Relaxed structures: Fm-3m KF(100) on R-3m Bi2Te3(0001)

6 cells of KF(100) on 5 of Bi2Te3(0001), with [01-1] along [10-10]; the film is strained by +2.0% and −1.9% in the plane and +0.2% along its normal. The learned potential PET-MAD placed the film on the substrate, for up to three pairs of terminations. DFT then relaxed up to 6 Å on each side of the interface, with the rest of the substrate held and the rest of the film rigid, and the same atoms of each slab alone.

The interface (30 Bi, 42 F, 42 K and 45 Te atoms), relaxed in r2SCAN+rVV10:
159
Lattice="0 7.6092 0 -10.983 -3.8046 0 0 0 61.44" pbc="T T F"
Te -10.976 -3.8 6.737
Te -8.779 0.005 6.737
Te -4.386 0.005 6.737
Te -6.583 3.81 6.737
Te -2.189 3.81 6.737
Bi -8.78 -2.531 8.444
Bi -10.976 1.273 8.444
Bi -6.583 1.273 8.444
Bi -2.19 1.273 8.444
Bi -4.386 5.078 8.444
Te -10.979 -1.264 10.508
Te -6.586 -1.264 10.508
Te -8.783 2.54 10.508
Te -4.39 2.54 10.508
Te -2.193 6.345 10.508
Bi -8.786 0 12.544
Bi -4.393 0 12.544
Bi 0 0 12.544
Bi -6.59 3.805 12.544
Bi -2.197 3.805 12.544
Te -8.786 -2.536 14.263
Te -6.59 1.268 14.263
Te -2.197 1.268 14.263
Te -4.393 5.073 14.263
Te 0 5.073 14.263
Te -6.59 -1.268 17.276
Te -8.786 2.536 17.276
Te -4.393 2.536 17.276
Te 0 2.536 17.276
Te -2.197 6.341 17.276
Bi -8.786 0 18.995
Bi -4.393 0 18.995
Bi 0 0 18.995
Bi -6.59 3.805 18.995
Bi -2.197 3.805 18.995
Te -8.786 -2.536 21.033
Te -6.59 1.268 21.033
Te -2.197 1.268 21.033
Te -4.393 5.073 21.033
Te 0 5.073 21.033
Bi -6.59 -1.268 23.072
Bi -8.786 2.536 23.072
Bi -4.393 2.536 23.072
Bi 0 2.536 23.072
Bi -2.197 6.341 23.072
Te -8.786 0 24.791
Te -4.393 0 24.791
Te 0 0 24.791
Te -6.59 3.805 24.791
Te -2.197 3.805 24.791
Te -8.786 -2.536 27.803
Te -6.59 1.268 27.803
Te -2.197 1.268 27.803
Te -4.393 5.073 27.803
Te 0 5.073 27.803
Bi -6.59 -1.268 29.522
Bi -8.786 2.536 29.522
Bi -4.393 2.536 29.522
Bi 0 2.536 29.522
Bi -2.197 6.341 29.522
Te -8.788 -0.005 31.565
Te -4.4 -0.008 31.564
Te -6.586 3.797 31.562
Te -2.192 3.798 31.566
Te -0.004 7.602 31.562
Bi -8.788 -2.571 33.618
Bi -10.978 1.243 33.615
Bi -6.602 1.242 33.614
Bi -2.212 1.236 33.618
Bi -4.382 5.042 33.619
Te -6.585 -1.299 35.304
Te -8.787 2.516 35.336
Te -4.406 2.509 35.322
Te -0.006 2.505 35.302
Te -2.186 6.315 35.326
F -8.87 -2.841 38.826
K -3.391 -0.932 38.836
F -8.871 0.969 38.827
F -5.212 0.969 38.827
F -1.549 0.965 38.83
K -10.707 2.871 38.791
K -7.032 2.873 38.799
K -3.366 2.872 38.845
F -5.208 4.771 38.828
F -1.548 4.772 38.83
K -10.696 -0.935 38.88
K -7.048 -0.932 38.871
F -10.706 2.866 41.434
F -7.041 2.866 41.437
K -8.873 -2.849 41.467
F -10.702 -0.939 41.467
F -7.046 -0.939 41.462
F -3.386 -0.938 41.45
K -8.874 0.973 41.469
K -5.214 0.966 41.469
K -1.55 0.959 41.47
F -3.378 2.865 41.453
K -5.213 4.765 41.47
K -1.551 4.774 41.47
F -8.87 -2.843 44.105
K -10.7 -0.94 44.105
K -7.039 -0.941 44.105
K -3.378 -0.941 44.105
F -8.87 0.962 44.105
F -5.209 0.962 44.105
F -1.548 0.962 44.105
K -10.7 2.864 44.105
K -7.039 2.864 44.105
K -3.378 2.864 44.105
F -5.209 4.766 44.105
F -1.548 4.766 44.105
K -8.87 -2.843 46.748
F -10.7 -0.94 46.748
F -7.039 -0.941 46.748
F -3.378 -0.941 46.748
K -8.87 0.962 46.748
K -5.209 0.962 46.748
K -1.548 0.962 46.748
F -10.7 2.864 46.748
F -7.039 2.864 46.748
F -3.378 2.864 46.748
K -5.209 4.766 46.748
K -1.548 4.766 46.748
F -8.87 -2.843 49.392
K -10.7 -0.94 49.392
K -7.039 -0.941 49.392
K -3.378 -0.941 49.392
F -8.87 0.962 49.392
F -5.209 0.962 49.392
F -1.548 0.962 49.392
K -10.7 2.864 49.392
K -7.039 2.864 49.392
K -3.378 2.864 49.392
F -5.209 4.766 49.392
F -1.548 4.766 49.392
K -8.86 -2.836 52.037
F -10.697 -0.936 52.049
F -7.036 -0.936 52.049
F -3.375 -0.936 52.049
K -8.86 0.969 52.037
K -5.199 0.969 52.037
K -1.538 0.969 52.037
F -10.697 2.868 52.049
F -7.036 2.868 52.049
F -3.375 2.868 52.049
K -5.199 4.774 52.037
K -1.538 4.774 52.037
F -8.87 -2.844 54.661
K -10.7 -0.941 54.684
K -7.039 -0.941 54.684
K -3.378 -0.941 54.684
F -8.87 0.96 54.661
F -5.209 0.96 54.661
F -1.548 0.96 54.661
K -10.7 2.864 54.684
K -7.039 2.864 54.684
K -3.378 2.864 54.684
F -5.209 4.765 54.661
F -1.548 4.765 54.661

The strained slab of Fm-3m KF(100) alone (42 F and 42 K atoms), relaxed in r2SCAN+rVV10:
84
Lattice="0 7.6092 0 -10.983 -3.8046 0 0 0 30.24" pbc="T T F"
F -8.868 -2.848 7.203
K -10.698 -0.945 7.185
K -7.037 -0.945 7.185
K -3.376 -0.945 7.185
F -8.868 0.957 7.203
F -5.207 0.957 7.203
F -1.546 0.957 7.203
K -10.698 2.859 7.185
K -7.037 2.859 7.185
K -3.376 2.859 7.185
F -5.207 4.761 7.203
F -1.546 4.761 7.203
K -8.868 -2.847 9.834
F -10.699 -0.945 9.825
F -7.038 -0.945 9.825
F -3.377 -0.945 9.825
K -8.868 0.957 9.834
K -5.207 0.957 9.834
K -1.546 0.957 9.834
F -10.699 2.86 9.825
F -7.038 2.86 9.825
F -3.377 2.86 9.825
K -5.207 4.762 9.834
K -1.546 4.762 9.834
F -8.867 -2.848 12.476
K -10.698 -0.945 12.476
K -7.037 -0.945 12.476
K -3.376 -0.945 12.476
F -8.867 0.957 12.476
F -5.206 0.957 12.476
F -1.545 0.957 12.476
K -10.698 2.859 12.476
K -7.037 2.859 12.476
K -3.376 2.859 12.476
F -5.206 4.762 12.476
F -1.545 4.762 12.476
K -8.867 -2.848 15.12
F -10.698 -0.945 15.12
F -7.037 -0.945 15.12
F -3.376 -0.945 15.12
K -8.867 0.957 15.12
K -5.206 0.957 15.12
K -1.545 0.957 15.12
F -10.698 2.859 15.12
F -7.037 2.859 15.12
F -3.376 2.859 15.12
K -5.206 4.762 15.12
K -1.545 4.762 15.12
F -8.867 -2.848 17.764
K -10.698 -0.945 17.764
K -7.037 -0.945 17.764
K -3.376 -0.945 17.764
F -8.867 0.957 17.764
F -5.206 0.957 17.764
F -1.545 0.957 17.764
K -10.698 2.859 17.764
K -7.037 2.859 17.764
K -3.376 2.859 17.764
F -5.206 4.762 17.764
F -1.545 4.762 17.764
K -8.858 -2.84 20.409
F -10.695 -0.941 20.421
F -7.034 -0.941 20.421
F -3.373 -0.941 20.421
K -8.858 0.964 20.409
K -5.197 0.964 20.409
K -1.536 0.964 20.409
F -10.695 2.863 20.421
F -7.034 2.863 20.421
F -3.373 2.864 20.421
K -5.197 4.769 20.409
K -1.536 4.769 20.409
F -8.867 -2.849 23.033
F -8.867 0.955 23.033
F -5.207 0.955 23.033
F -1.546 0.955 23.033
F -5.207 4.76 23.033
F -1.546 4.76 23.033
K -10.698 -0.946 23.055
K -7.037 -0.946 23.055
K -3.376 -0.946 23.055
K -10.698 2.859 23.055
K -7.037 2.859 23.055
K -3.376 2.859 23.055
